Relaxed structures from a DFT study of the aqueous cleavage of the Si-Si bond of SiH(SiH3)2-SiH3 (a cluster model of silicon) by HF2⁻ with NH4⁺; 3 further explicit waters, its parts already together

They can include metastable forms and fragments. Learned potentials proposed many of the starting structures.

The reactants' complex (2 F, 21 H, 1 N, 3 O and 4 Si atoms, singlet), relaxed in B3LYP-D4 in a continuum of water:
31
pbc="F F F"
Si 2.148 1.029 2.258
Si 1.393 0.502 0.101
Si 2.343 -1.531 -0.579
Si 1.953 2.208 -1.407
F -1.814 0.286 2.677
F -3.063 0.526 0.752
N -2.038 -1.771 -0.382
O -2.16 1.798 -1.419
O -0.653 -2.143 2.113
O -0.943 -0.368 -2.61
H 1.527 2.288 2.749
H 1.808 -0.063 3.21
H 3.625 1.205 2.259
H -0.082 0.366 0.15
H 1.84 -1.944 -1.916
H 2.029 -2.611 0.395
H 3.822 -1.392 -0.657
H 3.41 2.495 -1.333
H 1.212 3.456 -1.083
H 1.623 1.817 -2.803
H -2.391 0.421 1.797
H -2.65 -2.557 -0.621
H -1.37 -2.056 0.362
H -1.544 -1.429 -1.234
H -2.596 -0.976 -0.001
H -2.475 1.394 -0.574
H -1.559 2.509 -1.151
H -0.963 -1.26 2.412
H 0.306 -2.135 2.249
H -1.394 -0.532 -3.452
H -1.345 0.465 -2.26

The products' complex (2 F, 21 H, 1 N, 3 O and 4 Si atoms, singlet), relaxed in B3LYP-D4 in a continuum of water:
31
pbc="F F F"
Si -1.131 -1.38 -0.144
Si 0.132 0.369 -1.081
Si 1.026 0.152 -3.243
Si 2.622 -3.091 -1.007
F -1.439 0.909 -1.907
F 1.662 -0.125 -0.273
N -1.574 2.592 1.878
O 1.807 -0.414 2.385
O -0.674 0.332 3.249
O -3.239 2.068 -0.328
H -1.618 -2.287 -1.223
H -0.402 -2.226 0.841
H -2.345 -0.853 0.541
H 0.184 1.685 -0.392
H 2.471 -0.207 -3.289
H 0.865 1.42 -4.013
H 0.289 -0.898 -4.003
H 3.701 -2.15 -1.386
H 3.039 -4.468 -1.379
H 2.387 -3.044 0.454
H 1.814 -0.301 1.407
H -0.747 3.088 1.53
H -2.056 3.19 2.558
H -1.269 1.703 2.35
H -2.216 2.391 1.071
H 1.375 -2.765 -1.74
H 2.495 0.184 2.715
H -1.23 -0.46 3.212
H 0.222 0.039 2.941
H -3.539 2.889 -0.747
H -2.614 1.66 -0.975

An intermediate (2 F, 21 H, 1 N, 3 O and 4 Si atoms, singlet), relaxed in B3LYP-D4 in a continuum of water:
31
pbc="F F F"
Si -1.198 0.861 2.208
Si -1.453 -0.38 0.239
Si -3.554 -1.318 -0.185
Si -0.661 -2.417 1.376
F -1.952 1.226 -0.745
F 1.129 1.718 -3.173
N 2.139 -0.628 -2.246
O 0.063 2.689 -1.319
O 1.863 2.341 0.597
O 2.541 -0.338 0.567
H -1.334 2.339 2.075
H -2.232 0.412 3.186
H 0.124 0.601 2.847
H -0.354 -0.501 -0.757
H -3.435 -2.403 -1.203
H -4.605 -0.381 -0.674
H -4.076 -1.958 1.056
H 0.82 -2.356 1.652
H -0.809 -3.691 0.595
H -1.248 -2.743 2.718
H 0.6 2.198 -2.278
H 3.009 -0.872 -2.731
H 1.452 -1.374 -2.399
H 2.32 -0.538 -1.222
H 1.762 0.275 -2.626
H -0.748 2.138 -1.098
H 0.698 2.579 -0.551
H 2.084 1.383 0.679
H 1.637 2.634 1.492
H 3.442 -0.518 0.88
H 1.977 -0.976 1.038
